Relaxed structures from a DFT study of a regular Si-Si bond near the interface of SiO2 on Si(001) under 1.5% biaxial tension

They can include metastable forms and reference structures, such as a clean host or a free molecule. Learned potentials proposed many of the starting structures, and made any amorphous part.

A periodic cell (H6O69Si133, charge +2), relaxed in r2SCAN:
208
Lattice="11.0519 0 0 0 11.0519 0 0.5807 0.1501 29.684" pbc="T T T"
O 2.849 8.315 0.158
O 8.444 2.741 0.254
Si 4.455 4.181 0.642
Si 1.689 7.215 0.599
Si 3.977 9.445 0.614
Si 1.306 1.278 0.699
Si 7.576 7.498 0.743
Si 9.287 9.241 0.707
Si 7.352 1.6 0.757
Si 9.564 3.814 0.836
Si 2.863 5.506 1.836
Si 8.44 5.599 1.935
Si 0.086 8.33 1.94
Si 5.663 8.328 1.902
Si 2.863 0.019 1.951
Si 5.755 2.815 2.034
Si 0.048 2.642 2.144
Si 8.419 11.008 2.051
Si 4.289 6.871 3.227
Si 4.285 1.399 3.284
Si 1.503 4.141 3.274
Si 9.854 6.886 3.329
Si 1.467 9.705 3.313
Si 7.078 4.229 3.361
Si 6.944 9.707 3.353
Si 9.772 1.278 3.469
Si 2.888 2.771 4.631
Si 2.889 8.273 4.584
Si 8.396 8.285 4.627
Si 5.612 0.033 4.699
Si 8.413 2.774 4.696
Si 0.156 5.507 4.674
Si 5.634 5.548 4.672
Si 0.134 11.008 4.762
Si 1.515 1.392 6.022
Si 7.011 1.406 6.028
Si 4.257 4.148 5.999
Si 9.817 4.134 6.024
Si 1.532 6.907 5.989
Si 7.026 6.923 6.01
Si 9.765 9.633 6.034
Si 4.234 9.659 5.99
Si 8.412 5.52 7.339
Si 11.17 8.259 7.341
Si 5.63 2.777 7.355
Si 11.18 2.756 7.381
Si 2.888 5.528 7.357
Si 5.633 8.303 7.351
Si 2.872 11.04 7.352
Si 8.397 11.054 7.359
Si 4.256 1.381 8.678
Si 9.779 1.374 8.721
Si 1.508 4.144 8.713
Si 7.023 4.148 8.692
Si 4.27 6.907 8.712
Si 9.795 6.889 8.69
Si 1.482 9.652 8.689
Si 7.008 9.684 8.707
Si 2.904 2.758 10.039
Si 11.165 5.517 10.047
Si 2.862 8.28 10.046
Si 8.399 8.27 10.013
Si 11.162 11.022 10.046
Si 5.62 11.08 10.04
Si 8.375 2.763 10.055
Si 5.667 5.527 10.053
Si 1.519 1.363 11.356
Si 6.969 1.404 11.421
Si 4.292 4.137 11.396
Si 9.754 4.163 11.383
Si 1.496 6.881 11.406
Si 7.043 6.908 11.406
Si 9.757 9.635 11.371
Si 4.249 9.686 11.367
Si 11.157 2.744 12.626
Si 2.926 5.504 12.735
Si 11.114 8.234 12.724
Si 5.647 8.321 12.69
Si 2.874 11.042 12.744
Si 8.332 11.001 12.678
Si 5.625 2.807 12.84
Si 8.415 5.543 12.8
Si 9.739 1.356 13.899
Si 1.493 4.095 13.996
Si 4.283 6.975 14.045
Si 1.46 9.603 14.015
Si 6.992 9.651 14.1
Si 4.301 1.32 14.172
Si 7.07 4.172 14.207
Si 9.805 6.892 14.193
Si 11.106 11.035 15.218
Si 2.528 2.398 15.3
Si 8.534 2.712 15.397
Si 11.259 5.447 15.44
Si 2.849 8.29 15.384
Si 5.813 5.823 15.453
Si 8.413 8.349 15.489
Si 5.68 11.025 15.535
O 1.172 1.232 15.796
Si 7.374 1.183 16.747
Si 10.228 3.758 16.7
Si 1.746 6.693 16.732
Si 4.073 9.748 16.732
Si 9.566 9.989 16.77
O 2.423 2.81 16.942
Si 4.369 5.029 17.046
Si 7.006 7.257 17.089
Si 0.872 2.227 17.188
O 8.482 11.126 17.272
O 2.966 5.709 17.361
H 3.149 10.694 17.428
O 6.804 2.096 17.981
O 0.992 7.346 18.008
O 5.047 4.107 18.134
H 9.823 4.149 18.061
O 10.14 9.197 18.078
Si 5.468 8.673 18.22
O 0.498 1.2 18.358
O 7.63 4.56 18.684
O 9.631 6.622 18.741
Si 6.44 3.459 18.761
Si 10.717 7.843 18.791
Si 8.076 6.131 18.963
O 6.085 9.968 19.02
O 4.907 7.614 19.347
Si 11.221 1.202 19.977
O 6.035 3.098 20.249
O 9.619 1.16 20.275
O 11.165 8.265 20.276
O 0.843 2.578 20.457
O 7.832 6.364 20.547
Si 5.84 10.526 20.54
O 4.869 0.761 20.629
O 0.799 10.879 20.562
O 3.427 2.929 20.785
Si 4.707 7.769 20.973
O 7.288 10.989 21.049
Si 4.883 2.317 21.09
O 1.789 4.986 21.102
Si 1.959 3.368 21.339
O 3.173 7.354 21.27
O 5.114 9.305 21.338
Si 11.157 9.569 21.253
Si 8.813 0.278 21.411
O 9.605 9.926 21.546
O 5.655 6.771 21.799
Si 7.139 6.172 22.022
Si 2.454 6.124 22.063
O 7.092 4.611 22.468
O 5.351 2.537 22.614
O 0.875 9.228 22.614
O 8.834 1.099 22.783
O 1.681 2.889 22.844
O 3.6 5.312 22.861
O 1.399 6.72 23.12
O 7.88 7.045 23.155
Si 6.329 3.541 23.445
H 2.087 3.339 23.596
Si 0.731 8.062 23.738
O 10.236 7.754 23.996
Si 8.239 1.251 24.28
O 7.331 2.6 24.292
Si 4.019 5.2 24.414
O 5.425 4.412 24.459
Si 8.778 7.309 24.487
O 7.387 10.952 24.644
O 2.807 4.316 25.043
O 4.17 6.674 25.041
O 1.43 8.535 25.097
O 9.511 1.481 25.249
O 8.876 5.902 25.297
O 8.179 8.521 25.397
O 5.646 8.898 25.425
H 2.862 10.601 25.433
Si 7.065 9.686 25.637
O 0.821 2.749 25.865
Si 4.718 7.751 26.132
Si 2.247 9.474 26.143
Si 2.097 3.631 26.332
Si 10.387 2.269 26.358
O 9.579 3.645 26.713
Si 9.148 5.219 26.746
O 3.431 8.519 26.765
O 3.215 2.691 27.019
O 5.432 4.177 27.137
O 7.036 10.351 27.122
O 5.577 6.874 27.209
O 1.67 4.834 27.309
O 1.225 10.075 27.257
O 10.359 6.072 27.44
O 10.63 1.174 27.543
O 5.444 1.461 27.456
O 7.764 5.351 27.571
Si 4.665 2.858 27.713
Si 6.172 5.475 27.799
Si 6.246 0.241 28.181
Si 11.277 10.896 28.239
Si 0.617 5.583 28.273
O 10.144 9.877 28.823
O 1.428 6.795 28.981
H 7.863 7.404 28.995
O 5.203 10.342 28.986
O 7.324 0.949 29.155
O 4.481 3.171 29.296
O 11.122 4.493 29.327
H 2.42 2.34 29.367
O 5.881 5.411 29.402
O 1.009 0.299 29.579

A periodic cell (H6O69Si133), relaxed in r2SCAN:
208
Lattice="11.0519 0 0 0 11.0519 0 0.5807 0.1501 29.684" pbc="T T T"
O 8.47 2.763 0.248
O 2.874 8.339 0.15
Si 4.482 4.189 0.639
Si 1.711 7.238 0.591
Si 3.998 9.466 0.629
Si 1.341 1.289 0.687
Si 9.321 9.259 0.726
Si 7.384 1.617 0.752
Si 9.583 3.84 0.843
Si 7.61 7.521 0.755
Si 2.896 5.53 1.823
Si 8.475 5.625 1.95
Si 0.128 8.356 1.947
Si 5.698 8.358 1.907
Si 2.897 0.048 1.96
Si 5.796 2.838 2.029
Si 0.087 2.667 2.129
Si 8.46 11.037 2.052
Si 4.326 6.897 3.223
Si 4.333 1.432 3.284
Si 1.547 4.171 3.266
Si 9.899 6.915 3.335
Si 1.508 9.734 3.322
Si 7.117 4.252 3.363
Si 6.987 9.74 3.355
Si 9.818 1.31 3.468
Si 2.952 2.822 4.625
Si 2.942 8.31 4.588
Si 8.451 8.327 4.629
Si 5.668 0.076 4.701
Si 8.469 2.812 4.697
Si 0.214 5.545 4.673
Si 5.683 5.584 4.667
Si 0.189 11.051 4.766
Si 1.586 1.446 6.006
Si 7.074 1.447 6.035
Si 4.324 4.194 6.013
Si 9.879 4.175 6.021
Si 1.59 6.947 5.995
Si 7.08 6.961 5.998
Si 4.294 9.703 5.988
Si 9.823 9.675 6.04
Si 2.947 0.056 7.339
Si 8.478 5.571 7.326
Si 0.187 8.312 7.35
Si 5.704 8.35 7.34
Si 8.469 0.053 7.368
Si 0.215 2.811 7.367
Si 5.712 2.828 7.37
Si 2.962 5.586 7.367
Si 4.337 1.431 8.688
Si 9.884 1.428 8.706
Si 1.59 4.195 8.715
Si 7.124 4.2 8.701
Si 9.855 6.934 8.685
Si 4.338 6.984 8.717
Si 1.555 9.739 8.673
Si 7.079 9.722 8.703
Si 5.711 0.07 10.039
Si 2.981 2.806 10.049
Si 8.534 2.83 10.049
Si 5.746 5.59 10.029
Si 11.246 5.58 10.033
Si 8.478 8.326 10.02
Si 2.947 8.413 10.036
Si 0.198 11.091 10.06
Si 7.136 1.43 11.348
Si 1.541 7.026 11.333
Si 1.611 1.412 11.4
Si 4.38 4.206 11.366
Si 9.924 4.203 11.429
Si 7.114 6.96 11.395
Si 9.846 9.696 11.379
Si 4.317 9.796 11.425
Si 2.974 5.673 12.591
Si 0.293 2.806 12.747
Si 5.81 2.829 12.694
Si 5.709 8.374 12.685
Si 8.461 11.066 12.705
Si 8.523 5.594 12.752
Si 11.202 8.333 12.758
Si 2.961 0.113 12.861
Si 9.888 1.384 13.985
Si 1.732 4.286 13.988
Si 4.332 7 13.996
Si 4.448 1.564 14.142
Si 7.174 4.201 14.083
Si 1.541 9.664 14.13
Si 7.051 9.702 14.076
Si 9.838 6.962 14.171
Si 3.712 3.6 15.172
Si 5.554 5.452 15.282
Si 8.562 2.745 15.37
Si 11.294 5.494 15.364
Si 2.903 8.227 15.449
Si 11.195 11.069 15.418
Si 8.324 8.287 15.506
Si 5.701 11.096 15.457
O 1.188 1.112 16.145
Si 10.284 3.779 16.615
Si 7.354 1.206 16.704
Si 4.128 9.79 16.697
Si 1.71 6.609 16.805
Si 9.491 9.953 16.781
Si 6.792 7.046 16.961
Si 0.83 2.199 17.314
O 8.425 11.126 17.253
Si 3.297 3.964 17.374
H 3.196 10.722 17.394
O 2.714 5.499 17.502
O 6.67 2.057 17.924
O 2.177 2.901 17.943
H 9.805 4.285 17.918
O 0.86 7.339 17.99
O 4.741 3.925 18.138
O 9.989 9.164 18.134
Si 5.435 8.598 18.183
O 11.16 1.269 18.434
O 7.383 4.498 18.644
Si 6.181 3.396 18.692
O 9.467 6.566 18.681
Si 10.564 7.775 18.764
Si 7.902 6.054 18.868
O 6.117 9.811 19.094
O 4.771 7.577 19.301
Si 10.986 1.135 20.027
O 5.88 3.01 20.218
O 10.995 8.14 20.283
O 9.394 1.054 20.366
O 7.716 6.296 20.483
O 0.595 10.781 20.524
O 4.78 0.651 20.607
Si 5.74 10.4 20.57
O 0.647 2.43 20.66
O 3.285 2.768 20.88
Si 4.577 7.68 20.914
Si 4.779 2.204 21.082
O 1.669 4.845 21.159
O 3.051 7.226 21.221
Si 11.009 9.461 21.226
O 4.936 9.211 21.343
O 7.123 10.856 21.254
Si 1.822 3.225 21.427
Si 8.669 0.144 21.504
O 9.468 9.794 21.614
O 5.548 6.702 21.756
Si 7.038 6.108 21.949
Si 2.356 6.017 22.05
O 7.001 4.548 22.421
O 5.301 2.431 22.601
O 0.8 9.145 22.563
O 8.808 0.981 22.866
O 3.533 5.248 22.853
O 1.603 2.828 22.973
O 1.332 6.64 23.134
O 7.782 6.962 23.116
Si 6.264 3.471 23.4
H 2.06 3.319 23.665
Si 0.653 7.999 23.696
O 10.152 7.706 23.944
Si 8.195 1.229 24.326
O 7.291 2.576 24.277
O 5.367 4.337 24.433
Si 3.989 5.165 24.389
Si 8.694 7.258 24.426
O 7.325 10.952 24.721
O 4.181 6.643 25.004
O 2.776 4.323 25.072
O 1.329 8.491 25.071
O 9.462 1.491 25.303
O 8.839 5.872 25.274
O 8.102 8.47 25.352
H 2.822 10.521 25.357
O 5.584 8.907 25.459
Si 7.024 9.654 25.661
O 0.811 2.75 25.923
Si 4.672 7.722 26.116
Si 2.184 9.423 26.091
Si 10.366 2.275 26.39
Si 2.1 3.626 26.363
O 9.565 3.656 26.74
Si 9.149 5.234 26.733
O 3.352 8.454 26.725
O 3.243 2.689 27.02
O 5.475 4.168 27.129
O 5.541 6.862 27.202
O 1.2 10.077 27.212
O 7.042 10.291 27.164
O 5.481 1.457 27.444
O 1.701 4.831 27.352
O 10.387 6.084 27.39
O 10.616 1.177 27.572
O 7.777 5.401 27.576
Si 4.7 2.854 27.706
Si 6.18 5.484 27.793
Si 6.272 0.237 28.189
Si 11.292 10.898 28.235
Si 0.626 5.612 28.266
O 10.172 9.878 28.834
O 1.431 6.831 28.971
H 7.906 7.429 29.004
O 5.206 10.374 28.999
O 7.357 0.957 29.148
O 4.521 3.171 29.288
O 11.11 4.54 29.321
H 2.453 2.352 29.355
O 5.896 5.423 29.393
O 1.069 0.298 29.547

A periodic cell (H6O69Si133, charge +2), relaxed in r2SCAN:
208
Lattice="11.0519 0 0 0 11.0519 0 0.5807 0.1501 29.684" pbc="T T T"
O 2.869 8.327 0.158
O 8.468 2.749 0.256
Si 4.476 4.181 0.618
Si 1.708 7.225 0.581
Si 3.997 9.455 0.611
Si 1.331 1.275 0.672
Si 7.377 1.604 0.74
Si 7.601 7.501 0.735
Si 9.308 9.245 0.699
Si 9.585 3.827 0.829
Si 2.893 5.515 1.83
Si 8.463 5.608 1.943
Si 0.113 8.344 1.942
Si 5.694 8.336 1.901
Si 2.888 0.031 1.953
Si 5.78 2.822 2.027
Si 0.089 2.652 2.127
Si 8.453 11.016 2.051
Si 4.318 6.881 3.219
Si 4.318 1.41 3.275
Si 1.536 4.154 3.263
Si 9.885 6.898 3.324
Si 1.499 9.716 3.309
Si 6.976 9.719 3.347
Si 7.103 4.235 3.353
Si 9.809 1.296 3.454
Si 2.931 2.79 4.626
Si 2.93 8.289 4.59
Si 8.436 8.303 4.628
Si 5.651 0.051 4.697
Si 8.453 2.789 4.697
Si 0.196 5.523 4.67
Si 5.673 5.564 4.677
Si 0.175 11.026 4.764
Si 1.565 1.415 6.014
Si 7.053 1.421 6.025
Si 4.296 4.164 5.999
Si 9.86 4.154 6.018
Si 1.569 6.922 5.987
Si 7.068 6.944 6.005
Si 4.279 9.68 5.987
Si 9.804 9.652 6.031
Si 8.464 5.546 7.339
Si 0.166 8.281 7.343
Si 5.685 8.329 7.35
Si 0.187 2.785 7.374
Si 5.681 2.796 7.359
Si 2.936 5.552 7.359
Si 2.927 11.067 7.353
Si 8.444 11.075 7.362
Si 4.314 1.401 8.692
Si 9.844 1.4 8.7
Si 1.56 4.172 8.719
Si 7.075 4.177 8.682
Si 4.315 6.941 8.7
Si 9.841 6.917 8.697
Si 1.528 9.688 8.678
Si 7.06 9.706 8.713
Si 2.956 2.78 10.046
Si 8.461 2.8 10.024
Si 5.717 5.564 10.033
Si 2.922 8.333 10.031
Si 8.456 8.302 10.029
Si 11.215 11.053 10.042
Si 11.228 5.557 10.057
Si 5.69 11.1 10.059
Si 1.575 1.376 11.362
Si 7.095 1.429 11.388
Si 4.357 4.175 11.374
Si 9.828 4.178 11.382
Si 7.084 6.933 11.403
Si 1.545 6.965 11.392
Si 4.295 9.714 11.387
Si 9.822 9.672 11.383
Si 11.218 2.747 12.641
Si 2.993 5.583 12.686
Si 5.696 8.339 12.706
Si 8.434 11.047 12.71
Si 5.764 2.852 12.756
Si 8.477 5.577 12.772
Si 11.189 8.309 12.758
Si 2.923 11.069 12.77
Si 1.508 4.207 13.914
Si 9.852 1.366 13.985
Si 4.404 1.397 14.055
Si 4.34 6.967 14.094
Si 1.526 9.653 14.11
Si 7.028 9.703 14.088
Si 7.146 4.201 14.199
Si 9.821 6.949 14.163
Si 3.235 3.145 15.015
Si 8.588 2.738 15.412
Si 11.251 5.498 15.39
Si 5.948 5.861 15.41
Si 2.898 8.265 15.448
Si 11.242 11.116 15.399
Si 8.413 8.372 15.47
Si 5.706 11.093 15.504
O 1.244 1.187 16.085
Si 10.295 3.781 16.672
Si 4.118 9.799 16.723
Si 7.398 1.204 16.752
Si 1.746 6.623 16.75
Si 9.588 9.992 16.779
Si 6.988 7.251 17.065
Si 3.397 3.983 17.177
Si 0.895 2.23 17.31
O 2.842 5.511 17.29
O 8.476 11.114 17.259
H 3.188 10.731 17.422
O 2.296 2.94 17.827
O 4.902 3.932 17.777
O 6.789 2.064 17.999
H 9.811 4.255 17.982
O 0.96 7.285 18.009
O 10.097 9.139 18.077
Si 5.481 8.686 18.213
O 11.277 1.267 18.422
Si 6.24 3.462 18.611
O 7.433 4.577 18.584
O 9.581 6.564 18.729
Si 10.674 7.78 18.779
Si 8.007 6.097 18.911
O 6.136 9.933 19.066
O 4.869 7.63 19.312
Si 11.029 1.198 20.024
O 5.748 3.217 20.106
O 9.431 1.105 20.326
O 11.11 8.212 20.269
O 4.818 0.77 20.524
O 7.771 6.323 20.501
O 0.633 2.549 20.594
Si 5.763 10.513 20.551
O 0.644 10.865 20.561
O 3.245 2.821 20.864
Si 4.635 7.763 20.929
Si 4.758 2.314 21.022
O 1.694 4.947 21.123
O 3.112 7.298 21.211
Si 11.054 9.525 21.229
O 7.15 10.952 21.228
O 4.961 9.315 21.312
Si 1.797 3.327 21.404
Si 8.707 0.191 21.471
O 9.486 9.824 21.529
O 5.612 6.802 21.775
Si 2.4 6.093 22.038
Si 7.082 6.16 21.973
O 7.025 4.598 22.418
O 5.334 2.502 22.518
O 0.8 9.215 22.588
O 3.562 5.293 22.833
O 8.869 0.987 22.852
O 1.531 2.932 22.938
O 1.383 6.716 23.121
O 7.842 7.003 23.127
Si 6.285 3.503 23.376
H 1.995 3.391 23.647
Si 0.689 8.053 23.712
O 10.199 7.727 23.981
O 7.301 2.576 24.226
Si 8.215 1.234 24.3
O 5.373 4.34 24.419
Si 3.999 5.178 24.376
Si 8.739 7.282 24.451
O 7.343 10.956 24.692
O 2.778 4.333 25.044
O 4.192 6.646 25.012
O 1.38 8.543 25.075
O 9.46 1.5 25.3
O 8.856 5.885 25.284
O 8.138 8.491 25.371
O 5.611 8.902 25.439
H 2.867 10.574 25.413
Si 7.043 9.665 25.643
O 0.815 2.749 25.898
Si 4.696 7.73 26.113
Si 2.228 9.456 26.113
Si 2.101 3.63 26.334
Si 10.374 2.278 26.378
O 9.581 3.66 26.746
Si 9.155 5.234 26.736
O 3.39 8.474 26.739
O 3.241 2.695 26.999
O 5.474 4.171 27.125
O 7.043 10.306 27.146
O 5.559 6.869 27.205
O 1.228 10.08 27.243
O 1.698 4.826 27.335
O 5.474 1.458 27.445
O 10.382 6.088 27.411
O 10.629 1.181 27.565
O 7.783 5.388 27.583
Si 4.693 2.858 27.688
Si 6.186 5.484 27.785
Si 6.268 0.236 28.172
Si 11.289 10.897 28.229
Si 0.63 5.601 28.256
O 10.16 9.873 28.818
O 1.439 6.814 28.971
H 7.891 7.405 28.988
O 5.21 10.364 28.993
O 7.349 0.947 29.147
H 2.448 2.321 29.33
O 4.503 3.17 29.277
O 11.124 4.53 29.327
O 5.895 5.418 29.392
O 1.027 0.287 29.576

A periodic cell (H6O69Si133, charge +2), relaxed in r2SCAN:
208
Lattice="11.0519 0 0 0 11.0519 0 0.5807 0.1501 29.684" pbc="T T T"
O 2.845 8.319 0.153
O 8.437 2.741 0.258
Si 4.46 4.185 0.642
Si 1.684 7.22 0.598
Si 3.977 9.448 0.604
Si 1.3 1.288 0.698
Si 7.573 7.499 0.745
Si 9.284 9.243 0.709
Si 7.349 1.598 0.761
Si 9.551 3.818 0.844
Si 2.86 5.508 1.832
Si 2.858 0.021 1.944
Si 8.429 5.6 1.943
Si 0.083 8.332 1.943
Si 5.657 8.329 1.9
Si 5.752 2.814 2.037
Si 11.092 2.645 2.146
Si 8.417 11.008 2.056
Si 4.282 6.871 3.228
Si 4.279 1.399 3.281
Si 1.498 4.144 3.272
Si 9.848 6.887 3.33
Si 1.464 9.707 3.314
Si 7.07 4.227 3.368
Si 6.938 9.707 3.353
Si 9.768 1.279 3.475
Si 2.881 2.771 4.628
Si 2.883 8.273 4.586
Si 8.389 8.284 4.628
Si 5.604 0.031 4.698
Si 8.407 2.773 4.701
Si 0.15 5.507 4.673
Si 5.623 5.545 4.677
Si 0.131 11.008 4.767
Si 1.513 1.395 6.025
Si 7.003 1.402 6.03
Si 4.245 4.142 6.004
Si 9.812 4.135 6.027
Si 1.522 6.905 5.991
Si 7.017 6.921 6.01
Si 9.758 9.631 6.035
Si 4.229 9.657 5.992
Si 8.402 5.518 7.34
Si 11.159 8.254 7.343
Si 5.62 2.768 7.358
Si 11.176 2.757 7.383
Si 2.875 5.523 7.36
Si 5.626 8.299 7.353
Si 2.869 11.039 7.354
Si 8.387 11.048 7.361
Si 4.256 1.368 8.693
Si 9.774 1.372 8.714
Si 1.496 4.145 8.727
Si 7.012 4.143 8.688
Si 4.258 6.901 8.708
Si 9.78 6.888 8.696
Si 1.474 9.652 8.684
Si 7.003 9.674 8.714
Si 2.898 2.75 10.042
Si 8.368 2.756 10.044
Si 5.656 5.523 10.047
Si 2.849 8.278 10.038
Si 8.387 8.265 10.031
Si 11.149 11.016 10.04
Si 11.14 5.519 10.059
Si 5.621 11.058 10.059
Si 1.508 1.351 11.351
Si 6.99 1.388 11.421
Si 4.288 4.132 11.392
Si 9.719 4.161 11.387
Si 1.47 6.902 11.403
Si 7.022 6.896 11.415
Si 9.751 9.639 11.382
Si 4.244 9.651 11.379
Si 11.132 2.735 12.605
Si 2.91 5.524 12.699
Si 5.623 8.278 12.726
Si 2.862 11.017 12.735
Si 8.345 10.996 12.716
Si 5.653 2.799 12.813
Si 8.369 5.527 12.819
Si 11.101 8.257 12.751
Si 9.766 1.365 13.946
Si 1.454 4.128 13.926
Si 4.334 1.292 14.103
Si 4.258 6.909 14.084
Si 1.47 9.609 14.065
Si 6.977 9.632 14.107
Si 7.02 4.166 14.25
Si 9.758 6.902 14.182
Si 2.581 2.44 15.126
Si 11.15 11.072 15.288
Si 8.531 2.712 15.427
Si 11.236 5.478 15.4
Si 2.841 8.251 15.417
Si 8.342 8.298 15.515
Si 5.662 11.011 15.533
Si 5.561 5.587 15.561
O 1.309 1.357 15.846
Si 10.241 3.814 16.703
Si 4.054 9.738 16.741
Si 7.351 1.172 16.755
O 2.667 3.043 16.802
Si 1.708 6.661 16.76
Si 9.524 9.963 16.785
Si 3.901 4.484 17.004
Si 6.864 7.151 17.057
Si 0.982 2.373 17.189
O 8.455 11.111 17.274
O 2.815 5.605 17.42
H 3.117 10.694 17.407
O 6.757 2.047 17.997
O 0.909 7.325 17.999
O 4.884 3.924 18.136
H 9.871 4.184 18.082
O 10.088 9.194 18.104
Si 5.433 8.642 18.229
O 0.691 1.357 18.387
O 7.519 4.534 18.613
Si 6.335 3.422 18.736
O 9.539 6.615 18.716
Si 10.642 7.816 18.793
Si 7.981 6.1 18.925
O 6.082 9.94 19.008
O 4.871 7.621 19.383
Si 11.272 1.226 19.984
O 9.658 1.167 20.217
O 6.016 3.105 20.26
O 11.114 8.235 20.274
O 7.77 6.306 20.519
Si 5.853 10.528 20.518
O 0.809 10.855 20.497
O 4.869 0.756 20.614
O 0.828 2.578 20.582
O 3.415 2.91 20.814
Si 4.707 7.787 21.005
O 7.305 11.026 20.985
Si 4.879 2.306 21.101
O 1.8 4.99 21.138
Si 11.15 9.562 21.219
O 3.172 7.382 21.321
Si 8.828 0.308 21.361
Si 1.973 3.378 21.412
O 5.147 9.319 21.355
O 9.61 9.955 21.52
O 5.649 6.786 21.836
Si 7.127 6.158 22.017
Si 2.461 6.138 22.093
O 7.075 4.603 22.481
O 5.35 2.514 22.625
O 0.873 9.23 22.579
O 8.833 1.126 22.738
O 1.73 2.918 22.926
O 3.605 5.317 22.885
O 1.397 6.728 23.145
O 7.914 7.031 23.121
Si 6.324 3.527 23.454
H 2.13 3.389 23.668
Si 0.734 8.087 23.729
O 10.242 7.783 24.006
Si 8.259 1.252 24.249
O 7.339 2.592 24.292
Si 4.032 5.205 24.435
O 5.421 4.391 24.475
Si 8.785 7.308 24.468
O 7.418 10.947 24.62
O 4.197 6.681 25.048
O 2.811 4.343 25.076
O 1.447 8.586 25.071
O 9.54 1.486 25.206
O 8.884 5.901 25.279
O 8.166 8.508 25.381
O 5.644 8.919 25.43
H 2.887 10.634 25.47
Si 7.074 9.693 25.623
O 0.83 2.757 25.879
Si 4.727 7.765 26.14
Si 2.258 9.496 26.147
Si 10.389 2.268 26.341
Si 2.105 3.633 26.354
O 9.571 3.639 26.696
Si 9.152 5.217 26.729
O 3.429 8.523 26.765
O 3.228 2.685 27.02
O 5.434 4.189 27.142
O 7.052 10.366 27.106
O 5.584 6.889 27.222
O 1.222 10.077 27.259
O 1.685 4.821 27.351
O 10.371 6.064 27.418
O 10.613 1.167 27.524
O 5.46 1.468 27.456
O 7.771 5.361 27.559
Si 4.677 2.862 27.714
Si 6.18 5.486 27.802
Si 6.256 0.24 28.174
Si 11.269 10.9 28.234
Si 0.613 5.586 28.279
O 10.142 9.879 28.825
O 1.414 6.806 28.984
H 7.864 7.404 28.996
O 5.209 10.336 28.972
O 7.327 0.939 29.161
O 4.489 3.172 29.297
O 11.101 4.51 29.337
H 2.422 2.358 29.377
O 5.893 5.413 29.406
O 0.999 0.318 29.569
